Relaxed crystal structures

SrPd5Sn3 (Cmcm), relaxed in r2SCAN+rVV10:
{"group": "Cmcm", "cell": {"a": 4.116, "b": 13.72, "c": 13.319}, "sites": [["Sr", "4c", 0, 0.1621, 0.25], ["Pd", "4a", 0, 0, 0], ["Pd", "8f", 0, 0.1929, 0.5705], ["Pd", "8f", 0, 0.4546, 0.1435], ["Sn", "4c", 0, 0.8919, 0.25], ["Sn", "8f", 0, 0.3775, 0.5421]]}

CsSrPt4Sn4 (P4/mmm), relaxed in r2SCAN+rVV10:
{"group": "P4/mmm", "cell": {"a": 4.815, "c": 11.278}, "sites": [["Sr", "1a", 0, 0, 0], ["Cs", "1d", 0.5, 0.5, 0.5], ["Pt", "4i", 0, 0.5, 0.223], ["Sn", "2h", 0.5, 0.5, 0.1302], ["Sn", "2g", 0, 0, 0.3259]]}

SrZrRu3Sn2 (P4/nmm), relaxed in r2SCAN+rVV10:
{"group": "P4/nmm", "origin": 2, "cell": {"a": 4.57, "c": 13.574}, "sites": [["Ru", "2a", 0.75, 0.25, 0], ["Ru", "4f", 0.75, 0.25, 0.2332], ["Zr", "2c", 0.25, 0.25, 0.1127], ["Sn", "2c", 0.25, 0.25, 0.8754], ["Sn", "2c", 0.25, 0.25, 0.3383], ["Sr", "2c", 0.25, 0.25, 0.6016]]}

SrScRh3Sn2 (P4/nmm), relaxed in r2SCAN+rVV10:
{"group": "P4/nmm", "origin": 2, "cell": {"a": 4.439, "c": 14.25}, "sites": [["Rh", "2a", 0.75, 0.25, 0], ["Rh", "4f", 0.75, 0.25, 0.226], ["Sc", "2c", 0.25, 0.25, 0.1138], ["Sn", "2c", 0.25, 0.25, 0.8821], ["Sn", "2c", 0.25, 0.25, 0.3376], ["Sr", "2c", 0.25, 0.25, 0.6008]]}

Sr2Nb3Ru8Sn5 (I4/mmm), relaxed in r2SCAN+rVV10:
{"group": "I4/mmm", "cell": {"a": 4.47, "c": 34.381}, "sites": [["Nb", "2a", 0, 0, 0], ["Sn", "2b", 0, 0, 0.5], ["Ru", "8g", 0, 0.5, 0.0451], ["Ru", "8g", 0, 0.5, 0.1357], ["Sn", "4e", 0, 0, 0.0936], ["Nb", "4e", 0, 0, 0.4054], ["Sn", "4e", 0, 0, 0.3167], ["Sr", "4e", 0, 0, 0.2071]]}

NaSr2Nb3Ru8Sn5 (P4/mmm), relaxed in r2SCAN+rVV10:
{"group": "P4/mmm", "cell": {"a": 4.463, "c": 19.517}, "sites": [["Nb", "1a", 0, 0, 0], ["Sn", "1c", 0.5, 0.5, 0], ["Ru", "4i", 0, 0.5, 0.0796], ["Ru", "4i", 0, 0.5, 0.2397], ["Sn", "2g", 0, 0, 0.1652], ["Nb", "2h", 0.5, 0.5, 0.1668], ["Sn", "2h", 0.5, 0.5, 0.3234], ["Sr", "2g", 0, 0, 0.3653], ["Na", "1d", 0.5, 0.5, 0.5]]}

KSr2Nb3Ru8Sn5 (P4/mmm), relaxed in r2SCAN+rVV10:
{"group": "P4/mmm", "cell": {"a": 4.467, "c": 20.702}, "sites": [["Nb", "1a", 0, 0, 0], ["Sn", "1c", 0.5, 0.5, 0], ["Ru", "4i", 0, 0.5, 0.075], ["Ru", "4i", 0, 0.5, 0.2257], ["Sn", "2g", 0, 0, 0.1556], ["Nb", "2h", 0.5, 0.5, 0.1571], ["Sn", "2h", 0.5, 0.5, 0.3048], ["Sr", "2g", 0, 0, 0.3426], ["K", "1d", 0.5, 0.5, 0.5]]}

KSr2Nb3Ru8Sn5 (P4/mmm), relaxed in r2SCAN:
{"group": "P4/mmm", "cell": {"a": 4.482, "c": 20.924}, "sites": [["Nb", "1a", 0, 0, 0], ["Sn", "1c", 0.5, 0.5, 0], ["Ru", "4i", 0, 0.5, 0.0743], ["Ru", "4i", 0, 0.5, 0.2237], ["Sn", "2g", 0, 0, 0.1543], ["Nb", "2h", 0.5, 0.5, 0.1558], ["Sn", "2h", 0.5, 0.5, 0.3021], ["Sr", "2g", 0, 0, 0.3398], ["K", "1d", 0.5, 0.5, 0.5]]}

KSr2Ta4Ru8Sn4 (P4/mmm), relaxed in r2SCAN+rVV10:
{"group": "P4/mmm", "cell": {"a": 4.454, "c": 20.646}, "sites": [["Ta", "1a", 0, 0, 0], ["Ta", "1c", 0.5, 0.5, 0], ["Ru", "4i", 0, 0.5, 0.0732], ["Ru", "4i", 0, 0.5, 0.2255], ["Sn", "2g", 0, 0, 0.1564], ["Ta", "2h", 0.5, 0.5, 0.1588], ["Sn", "2h", 0.5, 0.5, 0.3077], ["Sr", "2g", 0, 0, 0.346], ["K", "1d", 0.5, 0.5, 0.5]]}

KSr2Nb3Os8Sn5 (P4/mmm), relaxed in r2SCAN:
{"group": "P4/mmm", "cell": {"a": 4.501, "c": 20.867}, "sites": [["Nb", "1a", 0, 0, 0], ["Sn", "1c", 0.5, 0.5, 0], ["Os", "4i", 0, 0.5, 0.0752], ["Os", "4i", 0, 0.5, 0.2263], ["Sn", "2g", 0, 0, 0.1565], ["Nb", "2h", 0.5, 0.5, 0.1576], ["Sn", "2h", 0.5, 0.5, 0.3066], ["Sr", "2g", 0, 0, 0.3419], ["K", "1d", 0.5, 0.5, 0.5]]}

KSr2TiTa3Ru8Sn4 (P4/mmm), relaxed in r2SCAN+rVV10:
{"group": "P4/mmm", "cell": {"a": 4.444, "c": 20.667}, "sites": [["Ta", "1a", 0, 0, 0], ["Ti", "1c", 0.5, 0.5, 0], ["Ru", "4i", 0, 0.5, 0.0722], ["Ru", "4i", 0, 0.5, 0.2243], ["Sn", "2g", 0, 0, 0.1543], ["Ta", "2h", 0.5, 0.5, 0.1559], ["Sn", "2h", 0.5, 0.5, 0.3046], ["Sr", "2g", 0, 0, 0.3427], ["K", "1d", 0.5, 0.5, 0.5]]}

KSr4Ti2Ta6Ru16Sn8 (I4/mmm), relaxed in r2SCAN+rVV10:
{"group": "I4/mmm", "cell": {"a": 4.444, "c": 75.734}, "sites": [["K", "2a", 0, 0, 0], ["Sn", "4e", 0, 0, 0.0534], ["Ta", "4e", 0, 0, 0.094], ["Ti", "4e", 0, 0, 0.1365], ["Ta", "4e", 0, 0, 0.1791], ["Sn", "4e", 0, 0, 0.2197], ["Sr", "4e", 0, 0, 0.2693], ["Sn", "4e", 0, 0, 0.3214], ["Ta", "4e", 0, 0, 0.3635], ["Sn", "4e", 0, 0, 0.4057], ["Sr", "4e", 0, 0, 0.457], ["Ru", "8g", 0, 0.5, 0.0752], ["Ru", "8g", 0, 0.5, 0.1167], ["Ru", "8g", 0, 0.5, 0.1561], ["Ru", "8g", 0, 0.5, 0.1976]]}

KSr4Ti2Ta6Ru16Sn8 (I4mm), relaxed in r2SCAN+rVV10:
{"group": "I4mm", "cell": {"a": 4.443, "c": 75.589}, "sites": [["K", "2a", 0, 0, 0.0005], ["Sn", "2a", 0, 0, 0.0545], ["Ta", "2a", 0, 0, 0.0952], ["Sn", "2a", 0, 0, 0.1382], ["Sr", "2a", 0, 0, 0.1898], ["Sn", "2a", 0, 0, 0.2392], ["Ta", "2a", 0, 0, 0.2799], ["Ta", "2a", 0, 0, 0.323], ["Ti", "2a", 0, 0, 0.3645], ["Sn", "2a", 0, 0, 0.4061], ["Sr", "2a", 0, 0, 0.4578], ["Sr", "2a", 0, 0, 0.5432], ["Sn", "2a", 0, 0, 0.5947], ["Ta", "2a", 0, 0, 0.6377], ["Sn", "2a", 0, 0, 0.6783], ["Sr", "2a", 0, 0, 0.7286], ["Sn", "2a", 0, 0, 0.7807], ["Ti", "2a", 0, 0, 0.8223], ["Ta", "2a", 0, 0, 0.8638], ["Ta", "2a", 0, 0, 0.9068], ["Sn", "2a", 0, 0, 0.9476], ["Ru", "4b", 0, 0.5, 0.0753], ["Ru", "4b", 0, 0.5, 0.1164], ["Ru", "4b", 0, 0.5, 0.1575], ["Ru", "4b", 0, 0.5, 0.2617], ["Ru", "4b", 0, 0.5, 0.3034], ["Ru", "4b", 0, 0.5, 0.3434], ["Ru", "4b", 0, 0.5, 0.3835], ["Ru", "4b", 0, 0.5, 0.4252]]}
